Relaxed point defects in In4S3 (Pnnm)

Each is one defect in a periodic cell, named by the atoms that it adds and removes. Nearby atoms may have rearranged, and its site needn't be the most stable one. Unless it was free, the lattice is the bulk crystal's, which may come from another functional.

One S vacancy (In48S35, charge -3, atomic moments summing to 0.6 μB), loosely relaxed in r2SCAN:
83
Lattice="0 0 -11.7496 0 -12.2227 0 -15.2738 0 0" pbc="T T T"
S -3.651 -10.488 -11.727
In -4.422 -8.057 -11.747
In -14.782 -7.848 -11.739
In -8.783 -7.45 -11.742
In -12.429 -6.382 -11.736
In -2.822 -5.674 -11.722
S -11.662 -1.746 -11.741
In -2.839 -2.098 -10.151
In -1.42 -10.929 -9.875
In -14.139 -1.414 -9.944
In -7.112 -10.535 -9.796
In -12.097 -10.225 -9.808
S -6.117 -8.098 -9.769
S -1.089 -8.118 -9.797
S -11.197 -7.844 -9.79
S -14.222 -4.178 -9.847
S -9.111 -4.116 -9.784
In -8.095 -1.686 -9.795
In -10.521 -0.323 -9.798
In -4.769 -12.163 -9.651
S -4.23 -4.403 -9.743
S -13.779 -10.282 -7.87
In -14.771 -7.887 -7.864
In -2.951 -5.719 -7.864
In -0.525 -4.349 -7.893
In -10.821 -4.112 -7.862
S -11.714 -1.737 -7.892
S -3.563 -10.444 -7.788
S -8.729 -10.231 -7.805
In -4.46 -8.077 -7.811
In -8.834 -7.475 -7.809
In -12.401 -6.435 -7.829
In -6.499 -4.802 -7.835
S -6.584 -1.993 -7.806
S -1.457 -1.943 -7.798
S -14.191 -4.203 -5.955
In -1.306 -10.818 -5.883
In -7.146 -10.481 -5.868
In -12.155 -10.242 -5.891
S -6.125 -8.085 -5.851
S -1.05 -8.072 -5.882
S -11.245 -7.859 -5.876
S -4.044 -4.337 -5.853
S -9.193 -4.136 -5.88
In -3.105 -1.966 -5.871
In -8.193 -1.735 -5.881
In -14.418 -1.274 -5.915
In -10.622 -0.363 -5.884
In -4.733 -11.889 -5.833
S -1.316 -1.951 -4.051
In -0.445 -4.391 -3.961
S -3.525 -10.446 -3.926
S -13.79 -10.29 -3.904
S -8.719 -10.24 -3.919
In -4.441 -8.066 -3.904
In -14.768 -7.898 -3.908
In -8.808 -7.459 -3.887
In -12.439 -6.388 -3.876
In -2.906 -5.701 -3.851
In -6.396 -4.756 -3.876
In -10.84 -4.094 -3.919
S -6.596 -1.985 -3.945
S -11.753 -1.729 -3.896
S -14.082 -4.328 -2.05
In -12.117 -10.219 -1.955
S -6.117 -8.139 -1.966
S -11.231 -7.827 -1.959
S -4.06 -4.279 -1.969
S -9.145 -4.1 -1.983
In -8.114 -1.677 -1.955
In -10.56 -0.329 -1.986
In -4.685 -12.145 -1.934
In -1.379 -10.909 -1.877
In -7.102 -10.574 -1.945
S -1.071 -8.113 -1.944
In -14.24 -1.513 -1.835
In -2.582 -2.012 -1.583
In -0.635 -3.787 -0.104
S -13.757 -10.249 -0.002
S -8.734 -10.184 -0.003
In -6.34 -4.803 -0.039
In -10.75 -4.127 -0.002
S -6.534 -1.986 -0.005

One interstitial In atom (In49S36, charge +1), relaxed in r2SCAN:
85
Lattice="0 0 -11.7496 0 -12.2227 0 -15.2738 0 0" pbc="T T T"
S -8.764 -10.211 -11.74
In -14.697 -7.802 -11.741
In -2.922 -5.799 -11.747
In -6.531 -4.816 -11.73
In -4.802 -11.924 -9.786
In -0.968 -10.846 -9.774
In -7.182 -10.487 -9.796
In -11.943 -10.159 -9.792
S -6.188 -8.078 -9.794
S -0.981 -8.122 -9.779
S -11.127 -7.765 -9.796
S -4.095 -4.397 -9.802
S -14.257 -4.077 -9.799
S -9.167 -4.128 -9.797
In -3.215 -2.007 -9.807
In -8.127 -1.747 -9.8
In -14.118 -1.314 -9.775
In -10.501 -0.312 -9.799
In -2.929 -5.802 -7.854
In -6.52 -4.817 -7.866
S -6.562 -2.021 -7.852
S -3.722 -10.497 -7.808
S -13.585 -10.183 -7.821
S -8.762 -10.211 -7.85
In -4.537 -8.096 -7.832
In -14.692 -7.798 -7.825
In -8.745 -7.398 -7.825
In -12.314 -6.402 -7.828
In -0.549 -4.366 -7.84
In -10.807 -4.068 -7.832
S -1.599 -1.991 -7.823
S -11.715 -1.698 -7.826
In -1.068 -10.864 -6.744
In -4.854 -11.916 -5.875
In -7.222 -10.486 -5.878
In -11.929 -10.167 -5.872
S -1.009 -8.242 -5.916
S -6.188 -8.08 -5.87
S -11.14 -7.766 -5.87
S -4.144 -4.453 -5.891
S -14.245 -4.159 -5.878
S -9.158 -4.14 -5.875
In -3.345 -2.049 -5.937
In -8.11 -1.758 -5.882
In -14 -1.408 -5.875
In -10.476 -0.317 -5.884
In -1.06 -11.612 -3.894
S -3.734 -10.565 -3.918
S -13.579 -10.268 -3.918
S -8.78 -10.199 -3.916
In -4.519 -8.142 -3.924
In -14.758 -7.981 -3.904
In -8.784 -7.393 -3.92
In -12.409 -6.443 -3.912
In -2.966 -5.803 -3.925
In -6.557 -4.831 -3.905
In -0.523 -4.458 -3.921
In -10.827 -4.121 -3.919
S -1.705 -2.06 -3.937
S -6.557 -2.022 -3.923
S -11.681 -1.718 -3.918
In -4.86 -11.92 -1.958
In -7.221 -10.48 -1.959
In -11.942 -10.171 -1.96
S -6.188 -8.075 -1.974
S -11.144 -7.771 -1.967
S -4.137 -4.451 -1.957
S -14.239 -4.154 -1.973
S -9.161 -4.138 -1.962
In -8.114 -1.754 -1.965
In -13.986 -1.404 -1.977
In -10.476 -0.312 -1.957
S -1.017 -8.242 -1.894
In -3.339 -2.046 -1.926
In -1.097 -10.864 -1.053
S -3.739 -10.498 -0.026
S -13.594 -10.19 -0.01
In -4.541 -8.093 -0.012
In -8.752 -7.402 -0.003
In -12.318 -6.402 -0.003
In -0.543 -4.357 -0.007
In -10.814 -4.061 -0.006
S -6.561 -2.015 0
S -1.59 -1.983 -0.043
S -11.727 -1.692 -0.007

One interstitial In atom (In49S36, charge +3), loosely relaxed in r2SCAN:
85
Lattice="0 0 -11.7496 0 -12.2227 0 -15.2738 0 0" pbc="T T T"
S -3.669 -10.475 -11.734
S -13.855 -10.286 -11.715
In -4.607 -8.116 -11.744
In -14.83 -7.901 -11.747
In -8.924 -7.451 -11.688
In -2.88 -5.911 -11.71
In -6.446 -4.819 -11.722
In -10.768 -4.172 -11.74
S -1.52 -2.001 -11.728
S -11.706 -1.811 -11.728
In -12.512 -6.362 -11.632
In -4.824 -11.916 -9.793
In -1.29 -10.897 -9.78
In -7.238 -10.526 -9.79
In -12.147 -10.271 -9.788
S -6.266 -8.092 -9.796
S -1.157 -8.025 -9.775
S -11.281 -7.867 -9.776
S -4.091 -4.424 -9.807
S -14.215 -4.262 -9.81
S -9.111 -4.195 -9.787
In -3.228 -2.02 -9.796
In -8.141 -1.759 -9.788
In -14.098 -1.4 -9.797
In -10.559 -0.377 -9.789
S -3.682 -10.47 -7.85
S -13.855 -10.287 -7.859
In -8.942 -7.47 -7.865
In -12.496 -6.378 -7.875
In -2.856 -5.931 -7.949
In -6.428 -4.819 -7.889
S -1.525 -2.001 -7.864
S -8.786 -10.256 -7.811
In -4.614 -8.106 -7.843
In -14.826 -7.903 -7.817
In -0.545 -4.385 -7.842
In -10.765 -4.181 -7.839
S -6.587 -2.028 -7.815
S -11.702 -1.821 -7.844
In -4.771 -11.885 -5.885
In -1.227 -10.939 -5.936
In -7.175 -10.482 -5.91
In -12.25 -10.365 -5.88
S -1.156 -8.125 -5.883
S -14.226 -4.154 -5.909
In -3.131 -1.935 -5.883
In -8.196 -1.798 -5.91
In -14.168 -1.336 -5.94
In -10.61 -0.415 -5.884
S -6.191 -8.052 -5.793
S -11.344 -7.955 -5.798
S -4.037 -4.344 -5.816
S -9.186 -4.228 -5.784
In -7.705 -6.124 -3.981
In -2.712 -5.969 -3.966
S -3.573 -10.538 -3.921
S -8.79 -10.434 -3.909
S -13.91 -10.346 -3.913
In -4.434 -8.18 -3.909
In -9.638 -8.084 -3.902
In -14.877 -7.962 -3.91
In -12.659 -6.328 -3.882
In -0.494 -4.327 -3.925
In -5.733 -4.202 -3.916
In -10.953 -4.106 -3.909
S -1.465 -1.942 -3.925
S -6.582 -1.847 -3.91
S -11.806 -1.748 -3.913
S -6.188 -8.057 -2.034
S -11.343 -7.943 -2.017
S -4.029 -4.333 -2.037
S -9.19 -4.225 -2.035
In -3.122 -1.921 -1.958
In -4.773 -11.881 -1.948
In -1.231 -10.939 -1.9
In -7.172 -10.478 -1.908
In -12.253 -10.354 -1.949
S -1.151 -8.128 -1.932
S -14.224 -4.153 -1.949
In -8.204 -1.797 -1.914
In -14.166 -1.333 -1.903
In -10.609 -0.402 -1.948
S -8.791 -10.248 -0.014
In -0.55 -4.391 -0.017
S -6.588 -2.027 -0.016

One interstitial In atom (In49S36, charge -1), relaxed in r2SCAN:
85
Lattice="0 0 -11.7496 0 -12.2227 0 -15.2738 0 0" pbc="T T T"
S -3.745 -10.473 -11.744
S -13.548 -10.174 -11.726
In -4.569 -8.083 -11.743
In -12.329 -6.394 -11.72
In -2.908 -5.811 -11.746
In -6.466 -4.832 -11.714
In -10.785 -4.067 -11.733
In -4.801 -11.903 -9.796
In -0.889 -10.891 -9.809
In -7.226 -10.541 -9.797
In -11.868 -10.147 -9.792
S -6.252 -8.104 -9.806
S -0.963 -8.134 -9.784
S -11.082 -7.745 -9.784
S -4.078 -4.392 -9.804
S -14.279 -4.07 -9.791
S -9.095 -4.128 -9.803
In -3.217 -1.991 -9.803
In -8.075 -1.723 -9.809
In -10.483 -0.338 -9.823
In -14.115 -1.294 -9.735
In -2.914 -5.843 -7.858
In -6.48 -4.83 -7.894
S -3.803 -10.481 -7.811
S -13.515 -10.187 -7.827
S -8.76 -10.207 -7.817
In -4.603 -8.088 -7.845
In -14.672 -7.845 -7.835
In -8.762 -7.38 -7.825
In -12.32 -6.387 -7.815
In -0.568 -4.348 -7.825
In -10.737 -4.09 -7.849
S -6.525 -2.041 -7.847
S -1.633 -1.997 -7.803
S -11.64 -1.715 -7.842
In -1.105 -10.958 -6.771
In -11.884 -10.149 -5.874
S -0.995 -8.237 -5.941
S -6.22 -8.065 -5.856
S -11.104 -7.733 -5.862
S -4.183 -4.488 -5.928
S -9.111 -4.153 -5.872
S -14.252 -4.129 -5.88
In -3.402 -2.062 -5.917
In -8.064 -1.763 -5.875
In -10.433 -0.309 -5.905
In -4.805 -11.864 -5.82
In -7.211 -10.487 -5.848
In -13.945 -1.377 -5.821
In -0.59 -11.891 -3.93
S -3.629 -10.521 -3.917
S -13.501 -10.154 -3.912
S -8.791 -10.181 -3.903
In -4.524 -8.16 -3.92
In -14.796 -7.9 -3.925
In -8.803 -7.383 -3.875
In -12.409 -6.426 -3.906
In -3.01 -5.806 -3.928
In -6.552 -4.887 -3.897
In -0.535 -4.533 -3.934
In -10.795 -4.118 -3.921
S -1.79 -2.201 -3.946
S -6.516 -2.08 -3.921
S -11.631 -1.708 -3.938
In -4.766 -11.849 -1.982
In -7.21 -10.525 -1.96
S -6.194 -8.096 -1.965
S -14.256 -4.109 -1.995
S -9.144 -4.122 -1.956
In -8.065 -1.745 -1.962
In -13.953 -1.369 -2.031
In -11.904 -10.139 -1.928
S -1.002 -8.245 -1.913
S -11.138 -7.718 -1.946
S -4.153 -4.456 -1.926
In -3.347 -2.039 -1.933
In -10.449 -0.297 -1.945
In -1.059 -10.956 -1.086
S -8.78 -10.206 -0.011
In -14.706 -7.816 -0.006
In -8.724 -7.378 -0.02
In -0.541 -4.347 -0.021
S -6.509 -2.05 -0.004
S -1.593 -1.988 -0.036
S -11.717 -1.703 0.001

One interstitial In atom (In49S36, charge -3), relaxed in r2SCAN:
85
Lattice="0 0 -11.7496 0 -12.2227 0 -15.2738 0 0" pbc="T T T"
S -3.671 -10.508 -11.707
In -12.25 -6.382 -11.746
In -10.687 -4.065 -11.738
S -11.572 -1.722 -11.72
In -1.274 -10.923 -9.966
In -4.833 -11.896 -9.786
In -7.216 -10.475 -9.814
In -11.899 -10.178 -9.776
S -0.914 -8.179 -9.847
S -6.193 -8.065 -9.814
S -11.078 -7.753 -9.772
S -4.183 -4.484 -9.839
S -8.972 -4.149 -9.809
S -14.272 -4 -9.793
In -3.4 -2.069 -9.824
In -8 -1.715 -9.816
In -10.428 -0.346 -9.831
In -14.147 -1.277 -9.111
S -3.648 -10.488 -7.897
In -4.539 -8.132 -7.866
In -14.642 -7.924 -7.866
In -12.345 -6.354 -7.85
In -2.952 -5.842 -7.895
In -0.595 -4.407 -7.905
In -10.64 -4.125 -7.854
S -1.739 -2.065 -7.883
S -11.416 -1.742 -7.858
S -8.732 -10.194 -7.826
In -8.811 -7.4 -7.814
In -6.507 -4.862 -7.836
S -6.468 -2.039 -7.841
S -13.485 -10.203 -7.716
In -0.937 -10.943 -6.062
In -14.31 -1.366 -6.093
S -1.022 -8.076 -5.97
S -14.293 -4.134 -5.96
In -4.714 -11.854 -5.901
In -7.153 -10.517 -5.882
S -6.143 -8.1 -5.881
S -11.113 -7.708 -5.93
S -4.132 -4.486 -5.909
S -9.015 -4.139 -5.87
In -3.364 -2.065 -5.898
In -8.033 -1.696 -5.854
In -10.443 -0.245 -5.883
In -11.985 -10.129 -5.438
In -4.449 -8.157 -3.954
In -8.751 -7.328 -3.99
In -2.882 -5.846 -3.978
In -0.531 -4.381 -3.958
S -1.682 -2.025 -3.956
S -14.435 -10.476 -3.934
S -3.51 -10.514 -3.941
S -8.708 -10.146 -3.94
In -14.766 -7.948 -3.948
In -12.341 -6.464 -3.92
In -6.482 -4.844 -3.906
In -10.733 -4.152 -3.931
S -6.428 -2.065 -3.912
S -11.449 -1.753 -3.92
In -14.141 -1.237 -3.041
In -11.794 -10.081 -2.496
In -4.752 -11.885 -1.991
In -1.174 -10.799 -2.039
In -7.178 -10.506 -1.975
S -6.108 -8.107 -1.997
S -10.996 -7.637 -1.955
S -4.081 -4.515 -2.001
S -9.056 -4.144 -1.974
S -14.249 -4.046 -2.034
In -3.359 -2.074 -2.02
In -8.049 -1.69 -1.981
S -1.031 -8.025 -1.916
In -10.506 -0.312 -1.894
S -13.3 -10.06 -0.185
In -14.622 -0.305 -0.194
In -6.467 -4.845 -0.083
S -8.743 -10.136 -0.026
In -4.502 -8.107 0.001
In -14.628 -7.82 -0.044
In -8.728 -7.333 -0.012
In -2.847 -5.827 -0.025
In -0.488 -4.323 -0.048
S -6.444 -2.059 -0.028
S -1.765 -2.064 -0.031

One interstitial In atom (In49S36, charge +2, atomic moments summing to 0.6 μB), relaxed in r2SCAN:
85
Lattice="0 0 -11.7496 0 -12.2227 0 -15.2738 0 0" pbc="T T T"
S -8.742 -10.258 -11.706
In -14.782 -7.866 -11.743
In -8.816 -7.42 -11.653
In -12.398 -6.439 -11.747
In -6.517 -4.796 -11.688
S -6.569 -1.965 -11.714
In -4.788 -12.003 -9.785
In -1.174 -10.917 -9.801
In -7.114 -10.478 -9.787
In -12.236 -10.212 -9.784
S -6.099 -8.11 -9.79
S -1.078 -8.118 -9.791
S -11.274 -7.851 -9.793
S -4.048 -4.365 -9.799
S -14.238 -4.093 -9.799
S -9.219 -4.102 -9.794
In -3.093 -2.002 -9.803
In -8.199 -1.738 -9.799
In -14.152 -1.285 -9.785
In -10.514 -0.189 -9.808
S -8.742 -10.257 -7.869
In -8.799 -7.421 -7.9
In -6.498 -4.8 -7.927
S -6.576 -1.971 -7.882
S -3.571 -10.501 -7.78
S -13.81 -10.278 -7.775
In -4.46 -8.102 -7.828
In -14.785 -7.867 -7.838
In -12.402 -6.433 -7.846
In -2.914 -5.775 -7.844
In -0.536 -4.338 -7.85
In -10.841 -4.111 -7.818
S -1.525 -1.938 -7.79
S -11.719 -1.71 -7.763
In -4.876 -11.958 -5.894
In -1.546 -10.646 -5.899
In -7.199 -10.455 -5.887
In -12.016 -10.166 -5.933
S -6.189 -8.067 -5.914
S -11.151 -7.788 -5.92
S -4.181 -4.429 -5.92
S -14.222 -4.159 -5.87
S -9.113 -4.156 -5.907
In -3.312 -2.05 -5.945
In -8.103 -1.771 -5.89
In -13.715 -1.582 -5.89
In -10.402 -0.227 -5.901
S -1.088 -8.055 -5.848
S -3.688 -10.475 -3.922
S -8.755 -10.217 -3.917
S -13.56 -10.077 -3.907
In -4.586 -8.084 -3.919
In -14.761 -7.757 -3.906
In -8.759 -7.403 -3.915
In -12.296 -6.451 -3.915
In -3.007 -5.772 -3.921
In -6.538 -4.813 -3.916
In -0.547 -4.455 -3.924
In -10.725 -4.138 -3.918
S -1.75 -2.14 -3.935
S -6.555 -2.005 -3.917
S -11.613 -1.744 -3.92
In -0.008 -0.011 -3.949
S -1.09 -8.067 -1.972
S -14.225 -4.154 -1.984
In -4.885 -11.964 -1.938
In -1.532 -10.674 -1.929
In -7.204 -10.452 -1.945
In -12.01 -10.167 -1.89
S -6.2 -8.062 -1.933
S -11.133 -7.79 -1.916
S -4.164 -4.42 -1.921
S -9.123 -4.149 -1.923
In -3.297 -2.041 -1.91
In -8.107 -1.764 -1.948
In -13.751 -1.562 -1.947
In -10.423 -0.244 -1.929
S -3.596 -10.5 -0.064
S -1.511 -1.935 -0.06
S -11.74 -1.707 -0.056
S -13.8 -10.275 -0.047
In -4.473 -8.1 -0.016
In -2.913 -5.776 0.001
In -0.534 -4.34 0.001
In -10.853 -4.108 -0.01

One interstitial In atom (In49S36, charge -2, atomic moments summing to 0.5 μB), loosely relaxed in r2SCAN:
85
Lattice="0 0 -11.7496 0 -12.2227 0 -15.2738 0 0" pbc="T T T"
S -3.677 -10.502 -11.717
In -10.7 -4.062 -11.741
S -11.56 -1.707 -11.73
In -1.295 -10.865 -9.94
In -4.84 -11.906 -9.797
In -7.212 -10.475 -9.809
In -11.907 -10.177 -9.76
S -6.188 -8.068 -9.813
S -0.921 -8.146 -9.845
S -11.075 -7.763 -9.786
S -4.175 -4.477 -9.83
S -8.994 -4.146 -9.811
S -14.272 -4.004 -9.81
In -3.394 -2.068 -9.819
In -8.005 -1.718 -9.814
In -10.424 -0.335 -9.83
In -14.152 -1.321 -9.121
S -3.618 -10.502 -7.916
In -4.516 -8.143 -7.878
In -14.646 -7.91 -7.859
In -12.333 -6.366 -7.863
In -2.949 -5.841 -7.885
In -0.591 -4.413 -7.908
In -10.667 -4.119 -7.864
S -1.718 -2.059 -7.887
S -11.471 -1.738 -7.879
S -8.722 -10.197 -7.818
In -8.794 -7.401 -7.812
In -6.523 -4.853 -7.839
S -6.474 -2.043 -7.839
S -13.496 -10.198 -7.705
In -14.294 -1.371 -6.076
In -0.941 -10.92 -6.032
S -1.032 -8.068 -5.967
S -14.291 -4.135 -5.958
In -4.696 -11.865 -5.903
In -7.129 -10.512 -5.886
S -6.102 -8.108 -5.879
S -11.109 -7.705 -5.939
S -4.126 -4.48 -5.905
S -9.043 -4.142 -5.883
In -3.334 -2.067 -5.902
In -8.049 -1.703 -5.861
In -10.454 -0.247 -5.909
In -11.975 -10.122 -5.451
In -8.742 -7.344 -3.986
In -2.894 -5.831 -3.966
In -0.537 -4.385 -3.961
S -14.443 -10.462 -3.892
S -3.491 -10.521 -3.916
S -8.689 -10.158 -3.947
In -4.428 -8.161 -3.942
In -14.776 -7.935 -3.946
In -12.343 -6.471 -3.934
In -6.483 -4.84 -3.921
In -10.738 -4.16 -3.931
S -6.444 -2.06 -3.92
S -1.671 -2.018 -3.948
S -11.454 -1.757 -3.921
In -14.103 -1.292 -2.994
In -11.817 -10.109 -2.511
In -4.76 -11.889 -1.992
In -1.171 -10.753 -2.011
In -7.164 -10.493 -1.977
S -6.105 -8.097 -2.003
S -11.026 -7.672 -1.969
S -4.1 -4.488 -1.999
S -9.064 -4.162 -1.971
S -14.246 -4.042 -2.039
In -3.344 -2.061 -2.011
In -8.054 -1.722 -1.983
S -1.047 -8.001 -1.914
In -10.475 -0.306 -1.908
S -13.324 -10.08 -0.171
In -14.592 -0.321 -0.183
In -6.478 -4.839 -0.063
In -0.503 -4.305 -0.059
S -8.733 -10.168 -0.034
In -4.506 -8.099 -0.002
In -14.631 -7.835 -0.048
In -8.738 -7.36 -0.027
In -12.257 -6.39 -0.01
In -2.86 -5.811 -0.029
S -6.45 -2.049 -0.028
S -1.755 -2.044 -0.027

One interstitial S atom (In48S37, charge +2), loosely relaxed in r2SCAN:
85
Lattice="0 0 -11.7496 0 -12.2227 0 -15.2738 0 0" pbc="T T T"
S -3.632 -10.508 -11.719
S -8.779 -10.253 -11.725
In -8.71 -7.392 -11.684
In -0.591 -4.293 -11.686
S -6.55 -2.031 -11.696
In -6.525 -4.813 -11.625
In -1.306 -10.891 -9.907
S -1.039 -8.125 -9.871
In -4.793 -11.905 -9.796
In -7.176 -10.496 -9.786
S -6.142 -8.096 -9.799
S -11.276 -7.739 -9.815
S -4.073 -4.401 -9.758
S -14.208 -4.117 -9.795
S -9.249 -4.14 -9.794
In -3.204 -1.996 -9.781
In -8.152 -1.797 -9.787
In -11.969 -10.162 -9.677
In -14.141 -1.283 -9.729
In -10.417 -0.22 -9.693
S -8.832 -10.278 -7.878
In -14.798 -7.901 -7.86
In -8.79 -7.379 -7.912
S -3.582 -10.512 -7.838
S -13.724 -10.27 -7.834
In -4.491 -8.14 -7.841
In -12.453 -6.409 -7.836
In -2.868 -5.85 -7.838
In -6.442 -4.809 -7.832
In -0.508 -4.39 -7.838
In -10.907 -4.079 -7.828
S -6.606 -2.037 -7.828
S -1.493 -1.978 -7.845
S -11.72 -1.677 -7.823
In -11.979 -10.184 -5.969
S -6.281 -8.155 -5.982
In -14.109 -1.156 -6.014
In -4.825 -11.925 -5.906
In -1.312 -10.885 -5.867
In -7.238 -10.564 -5.949
S -1.108 -8.172 -5.929
S -11.191 -7.781 -5.9
S -4.006 -4.366 -5.927
S -14.17 -4.059 -5.9
In -3.173 -1.963 -5.909
In -8.156 -1.805 -5.867
In -10.477 -0.286 -5.907
S -9.246 -4.147 -5.849
S -3.678 -10.525 -3.982
In -4.747 -8.267 -3.961
In -8.811 -7.485 -4.005
S -6.556 -2.092 -3.962
S -8.743 -10.274 -3.927
S -13.446 -10.168 -3.874
In -14.936 -7.844 -3.904
In -12.458 -6.506 -3.949
In -3.631 -5.778 -3.87
In -6.865 -4.871 -3.941
In -10.924 -4.137 -3.892
In -0.269 -3.993 -3.887
S -1.615 -1.925 -3.86
S -11.733 -1.655 -3.799
S -1.316 -5.981 -3.007
In -4.715 -11.821 -1.953
In -14.873 -11.25 -1.969
In -11.628 -10.034 -1.991
S -0.932 -9.151 -1.964
S -11.027 -7.634 -1.98
S -9.175 -4.149 -1.975
In -8.019 -1.813 -1.956
In -10.255 -0.216 -1.97
In -7.186 -10.541 -1.922
S -6.283 -8.108 -1.919
S -4.318 -4.312 -1.86
In -3.309 -1.985 -1.906
In -13.505 -1.503 -1.865
S -14.096 -3.882 -1.828
S -13.401 -10.192 -0.052
In -14.798 -7.983 -0.121
In -2.964 -5.747 -0.055
S -11.655 -1.62 -0.059
In -4.501 -8.128 -0.034
In -12.449 -6.412 -0.045
In -10.863 -4.092 -0.018
S -1.58 -1.908 -0.02

One interstitial S atom (In48S37, charge +4), loosely relaxed in r2SCAN:
85
Lattice="0 0 -11.7496 0 -12.2227 0 -15.2738 0 0" pbc="T T T"
In -4.439 -8.19 -11.705
In -8.899 -7.388 -11.722
In -12.483 -6.342 -11.716
In -0.594 -4.286 -11.731
In -6.579 -4.831 -11.629
In -12.156 -10.063 -9.875
In -4.754 -11.807 -9.789
In -1.228 -10.833 -9.82
In -7.166 -10.458 -9.77
S -6.135 -8.076 -9.772
S -1.091 -8.045 -9.8
S -11.232 -7.705 -9.781
S -4.094 -4.383 -9.79
S -14.25 -3.99 -9.842
S -9.293 -4.014 -9.75
In -3.317 -1.964 -9.754
In -8.19 -1.702 -9.785
In -14.15 -1.178 -9.842
In -10.427 -0.012 -9.832
In -12.45 -6.319 -7.855
In -2.922 -5.806 -7.879
In -0.566 -4.299 -7.919
S -1.56 -1.92 -7.878
S -3.546 -10.544 -7.839
S -8.743 -10.242 -7.78
S -13.648 -10.147 -7.804
In -4.433 -8.169 -7.837
In -14.818 -7.804 -7.845
In -8.72 -7.311 -7.816
In -6.437 -4.722 -7.841
In -11.002 -3.926 -7.833
S -6.609 -1.906 -7.834
S -11.841 -1.471 -7.74
In -10.255 -12.169 -6.066
In -4.812 -12.009 -6.07
In -3.263 -2.07 -5.978
In -11.88 -9.93 -5.908
S -0.958 -8.642 -5.907
S -11.133 -7.562 -5.894
S -4.097 -4.44 -5.894
S -9.31 -4.043 -5.905
S -14.26 -3.852 -5.924
In -8.166 -1.761 -5.86
In -13.775 -1.375 -5.927
In -7.098 -10.441 -5.829
S -6.044 -8.107 -5.835
In -0.008 -11.066 -5.631
In -6.545 -4.836 -4.043
In -0.515 -4.369 -3.974
S -11.9 -1.595 -3.979
S -8.706 -10.185 -3.895
S -13.553 -10.058 -3.923
In -4.359 -8.191 -3.899
In -14.895 -7.764 -3.888
In -8.778 -7.337 -3.852
In -12.462 -6.372 -3.929
In -2.869 -5.851 -3.922
In -10.935 -4.041 -3.948
S -6.581 -2.018 -3.943
S -3.592 -10.761 -3.824
S -1.778 -2.096 -3.83
S -1.555 -10.749 -3.414
In -0.625 -0.477 -2.087
S -6.041 -8.06 -1.968
S -11.236 -7.673 -1.963
S -4.209 -4.647 -1.997
S -14.228 -4.143 -1.968
S -9.255 -4.09 -2.008
In -3.623 -2.236 -1.98
In -8.147 -1.796 -2.004
In -10.211 -12.166 -1.95
In -7.115 -10.386 -1.95
In -12.028 -10.061 -1.853
S -1.175 -7.769 -1.944
In -13.389 -1.752 -1.937
In -4.894 -12.013 -1.722
S -1.728 -1.911 -0.167
S -13.809 -10.198 -0.057
S -11.693 -1.616 -0.098
S -3.554 -10.573 -0.001
S -8.766 -10.237 -0.006
In -14.845 -7.797 -0.047
In -2.867 -5.883 -0.013
In -10.866 -4.066 -0.01
S -6.642 -1.968 -0.001

One interstitial S atom (In48S37, charge -2), loosely relaxed in r2SCAN:
85
Lattice="0 0 -11.7496 0 -12.2227 0 -15.2738 0 0" pbc="T T T"
S -3.73 -10.471 -11.719
S -13.693 -10.147 -11.692
In -14.15 -1.033 -11.175
In -1.261 -10.847 -9.991
In -7.192 -10.451 -9.851
In -11.857 -10.132 -9.912
S -1.024 -8.085 -9.861
S -11.098 -7.724 -9.891
S -4.153 -4.463 -9.874
S -9.022 -4.141 -9.865
In -3.35 -2.061 -9.882
In -8.001 -1.715 -9.869
In -10.395 -0.31 -9.888
In -4.831 -11.909 -9.813
S -6.175 -8.053 -9.837
S -14.244 -4.048 -9.843
In -14.264 -0.841 -8.005
S -3.597 -10.5 -7.912
S -13.513 -10.151 -7.947
S -8.734 -10.144 -7.884
In -4.472 -8.104 -7.913
In -14.71 -7.831 -7.925
In -8.777 -7.346 -7.91
In -12.363 -6.333 -7.937
In -2.877 -5.789 -7.908
In -6.484 -4.867 -7.907
In -0.511 -4.306 -7.889
In -10.689 -4.073 -7.915
S -6.449 -2.06 -7.911
S -1.755 -2.019 -7.906
S -11.473 -1.661 -7.926
In -1.163 -10.867 -5.952
In -11.872 -10.137 -5.964
S -1.03 -8.084 -5.994
S -11.112 -7.724 -5.96
S -9.024 -4.135 -5.968
In -7.997 -1.712 -5.953
In -10.397 -0.312 -5.961
In -4.76 -11.883 -5.928
In -7.152 -10.455 -5.942
S -6.108 -8.072 -5.938
S -4.143 -4.472 -5.939
S -14.252 -4.05 -5.922
In -3.34 -2.067 -5.922
In -14.166 -1.087 -4.813
S -13.726 -10.131 -4.213
S -11.446 -1.735 -4.065
S -3.545 -10.503 -4.031
S -8.707 -10.219 -3.97
In -4.423 -8.119 -4.002
In -14.762 -7.772 -4.003
In -2.868 -5.794 -3.983
In -6.529 -4.899 -3.99
In -10.703 -4.138 -4.012
S -6.44 -2.061 -4
S -1.664 -2.035 -4.001
In -8.923 -7.438 -3.871
In -12.356 -6.406 -3.928
In -0.474 -4.377 -3.939
In -12.555 -10.846 -2.096
S -0.997 -8.168 -2.054
S -6.102 -8.082 -2.062
S -14.2 -0.666 -2.112
In -10.376 -0.331 -2.069
In -4.669 -11.853 -2.026
In -7.1 -10.486 -2.044
S -11.294 -7.893 -2.05
S -4.131 -4.456 -2.034
S -14.194 -4.303 -2.003
S -9.034 -4.124 -2.042
In -3.288 -2.058 -2.038
In -7.989 -1.73 -2.048
In -1.075 -11.237 -1.776
In -8.913 -7.44 -0.242
In -12.358 -6.395 -0.197
S -8.701 -10.224 -0.108
In -4.521 -8.073 -0.051
In -14.756 -7.777 -0.106
In -2.879 -5.797 -0.075
In -6.515 -4.875 -0.088
In -0.473 -4.391 -0.061
In -10.699 -4.127 -0.071
S -1.684 -2.062 -0.064
S -6.45 -2.047 -0.082
S -11.437 -1.718 -0.051
